Relaxed surfaces of TcTi5O12 (P-421m)

Miller indices refer to the conventional cell with roughly a = 4.6 Å, c = 17.9 Å. A slab's termination, or an adsorbate's site, needn't be the most stable one. Unless it was free, the lattice is the bulk crystal's, which may come from another functional.

A (110) slab (96 O, 8 Tc and 40 Ti atoms, net moment 4 μB), relaxed in r2SCAN:
144
Lattice="6.5155 0 0 0 17.843 0 0 0 27.0428" pbc="T T F"
O 1.629 0.75 7.284
O 1.629 3.753 7.281
O 1.629 6.715 7.288
O 1.629 9.673 7.29
O 1.629 12.644 7.303
O 1.629 15.614 7.328
Ti 1.629 2.335 8.36
O 3.637 2.322 8.433
O 6.136 2.322 8.433
Ti 1.629 5.26 8.356
Ti 1.629 8.197 8.354
Ti 1.629 11.137 8.355
Ti 1.629 14.076 8.389
O 3.653 17.039 8.387
O 6.12 17.039 8.387
Tc 1.629 17.13 8.368
O 3.654 5.243 8.477
O 6.12 5.243 8.477
O 3.654 8.194 8.479
O 6.12 8.194 8.479
O 3.653 11.143 8.477
O 6.12 11.143 8.477
O 3.656 14.098 8.476
O 6.117 14.098 8.476
Tc 4.887 0.765 8.595
Ti 4.887 3.779 8.837
Ti 4.887 6.718 8.843
Ti 4.887 9.661 8.837
Ti 4.887 12.602 8.844
Ti 4.887 15.544 8.793
O 1.629 0.651 9.802
O 1.629 3.713 9.815
O 1.629 6.695 9.831
O 1.629 9.671 9.835
O 1.629 12.644 9.835
O 1.629 15.637 9.841
O 4.887 0.769 10.521
O 4.887 3.751 10.611
O 4.887 6.713 10.614
O 4.887 9.664 10.615
O 4.887 12.608 10.611
O 4.887 15.571 10.582
Ti 1.629 3.718 11.667
Ti 1.629 6.68 11.658
Ti 1.629 9.649 11.659
Ti 1.629 12.617 11.667
Ti 1.629 15.57 11.694
Tc 1.629 0.728 11.764
O 0.329 2.265 11.809
O 2.928 2.265 11.809
O 0.348 14.104 11.846
O 2.91 14.104 11.846
O 0.346 17.06 11.85
O 2.912 17.06 11.85
O 0.352 5.207 11.851
O 2.906 5.207 11.851
O 0.35 8.176 11.857
O 2.908 8.176 11.857
O 0.35 11.144 11.858
O 2.908 11.144 11.858
Tc 4.887 17.162 11.886
Ti 4.887 2.114 11.954
Ti 4.887 8.149 12.05
Ti 4.887 11.152 12.047
Ti 4.887 5.131 12.084
Ti 4.887 14.173 12.088
O 4.887 3.697 13.184
O 4.887 6.682 13.178
O 4.887 9.659 13.169
O 4.887 12.636 13.177
O 4.887 15.588 13.219
O 4.887 0.782 13.273
O 1.629 0.782 13.769
O 1.629 15.588 13.824
O 1.629 3.697 13.858
O 1.629 6.682 13.865
O 1.629 9.659 13.874
O 1.629 12.636 13.866
Ti 1.629 5.131 14.959
Ti 1.629 8.149 14.993
Ti 1.629 11.152 14.996
Ti 1.629 14.173 14.955
Ti 1.629 2.114 15.089
O 3.587 2.265 15.233
O 6.186 2.265 15.233
O 3.61 5.207 15.192
O 6.164 5.207 15.192
O 3.608 8.176 15.186
O 6.165 8.176 15.186
O 3.608 11.144 15.185
O 6.166 11.144 15.185
O 3.606 14.104 15.196
O 6.168 14.104 15.196
O 3.603 17.06 15.193
O 6.17 17.06 15.193
Tc 1.629 17.162 15.157
Tc 4.887 0.728 15.279
Ti 4.887 15.57 15.349
Ti 4.887 3.718 15.375
Ti 4.887 6.68 15.385
Ti 4.887 9.649 15.384
Ti 4.887 12.617 15.376
O 1.629 3.751 16.432
O 1.629 6.713 16.429
O 1.629 9.664 16.428
O 1.629 12.608 16.432
O 1.629 0.769 16.521
O 1.629 15.571 16.46
O 4.887 0.651 17.241
O 4.887 3.713 17.228
O 4.887 6.695 17.212
O 4.887 9.671 17.207
O 4.887 12.644 17.208
O 4.887 15.637 17.202
Ti 1.629 3.779 18.206
Ti 1.629 6.718 18.2
Ti 1.629 9.661 18.206
Ti 1.629 12.602 18.199
Ti 1.629 15.544 18.25
Tc 1.629 0.765 18.448
O 0.379 2.322 18.609
O 2.878 2.322 18.609
O 0.396 5.243 18.566
O 2.862 5.243 18.566
O 0.396 8.194 18.564
O 2.862 8.194 18.564
O 0.395 11.143 18.565
O 2.863 11.143 18.565
O 0.398 14.098 18.567
O 2.859 14.098 18.567
Ti 4.887 2.335 18.683
Ti 4.887 5.26 18.687
Ti 4.887 8.197 18.689
Ti 4.887 11.137 18.687
Ti 4.887 14.076 18.654
O 0.395 17.039 18.656
O 2.863 17.039 18.656
Tc 4.887 17.13 18.675
O 4.887 12.644 19.74
O 4.887 15.614 19.715
O 4.887 0.75 19.759
O 4.887 3.753 19.762
O 4.887 6.715 19.755
O 4.887 9.673 19.753

A (100) slab (72 O, 6 Tc and 30 Ti atoms), relaxed in r2SCAN:
108
Lattice="4.6071 0 0 0 17.843 0 0 0 28.0348" pbc="T T F"
O 2.977 2.291 7.284
O 2.966 5.239 7.304
O 2.971 8.186 7.317
O 2.97 11.133 7.318
O 2.955 14.081 7.292
O 2.999 17.048 7.296
Ti 2.475 15.574 8.248
Tc 2.328 0.741 8.251
Ti 2.491 3.746 8.266
Ti 2.48 6.709 8.291
Ti 2.479 9.661 8.295
Ti 2.481 12.614 8.293
O 1.282 17.033 9.046
O 1.269 2.307 9.07
O 1.286 5.24 9.086
O 1.283 8.184 9.09
O 1.284 11.137 9.089
O 1.285 14.081 9.083
O 3.627 0.76 9.636
O 3.667 15.547 9.648
O 3.683 3.75 9.663
O 3.681 6.706 9.671
O 3.68 9.66 9.674
O 3.682 12.616 9.669
Ti 0.096 2.295 10.541
Ti 0.135 5.237 10.514
Ti 0.136 8.188 10.538
Ti 0.127 11.141 10.527
Ti 0.157 14.094 10.534
Tc 4.598 17.09 10.518
O 0.918 0.776 11.397
O 0.92 3.739 11.42
O 0.926 6.705 11.433
O 0.927 9.663 11.434
O 0.927 12.615 11.434
O 0.93 15.571 11.434
O 3.228 2.281 11.953
O 3.217 5.223 11.974
O 3.219 8.182 11.976
O 3.221 11.138 11.979
O 3.213 14.098 11.977
O 3.221 17.058 11.987
Tc 2.305 0.749 12.871
Ti 2.424 3.74 12.871
Ti 2.423 6.697 12.881
Ti 2.416 9.654 12.885
Ti 2.434 12.608 12.884
Ti 2.368 15.552 12.866
O 1.386 2.293 13.754
O 1.412 5.226 13.754
O 1.414 8.183 13.76
O 1.414 11.14 13.761
O 1.407 14.093 13.758
O 1.389 17.06 13.751
O 3.692 0.783 14.285
O 3.71 3.749 14.277
O 3.718 6.703 14.274
O 3.717 9.66 14.276
O 3.715 12.616 14.281
O 3.689 15.55 14.281
Ti 0.112 8.188 15.149
Ti 0.064 2.291 15.17
Ti 0.13 5.234 15.151
Ti 0.119 11.145 15.154
Ti 0.12 14.102 15.164
Tc 0.001 17.094 15.165
O 0.916 0.785 16.049
O 0.909 3.745 16.058
O 0.917 6.705 16.057
O 0.915 9.66 16.059
O 0.913 12.619 16.062
O 0.923 15.561 16.083
O 3.234 2.272 16.602
O 3.231 5.228 16.601
O 3.231 8.18 16.601
O 3.229 11.138 16.602
O 3.223 14.103 16.615
O 3.221 17.067 16.637
Tc 2.295 0.753 17.518
Ti 2.461 3.749 17.502
Ti 2.431 6.701 17.508
Ti 2.439 9.655 17.496
Ti 2.438 12.605 17.521
Ti 2.399 15.547 17.494
O 1.365 2.295 18.389
O 1.379 5.227 18.367
O 1.377 8.182 18.362
O 1.377 11.137 18.365
O 1.38 14.093 18.373
O 1.324 17.083 18.4
O 3.587 6.705 18.946
O 3.586 9.659 18.945
O 3.588 12.602 18.95
O 3.586 0.81 18.989
O 3.588 3.761 18.952
O 3.574 15.536 18.963
Ti 0.177 5.229 19.742
Ti 0.175 8.182 19.739
Ti 0.176 11.133 19.744
Ti 0.171 2.268 19.787
Ti 0.187 14.096 19.769
Tc 0.024 17.101 19.784
O 0.694 0.794 20.74
O 0.65 3.761 20.743
O 0.665 6.709 20.718
O 0.665 9.656 20.718
O 0.662 12.604 20.731
O 0.672 15.551 20.752
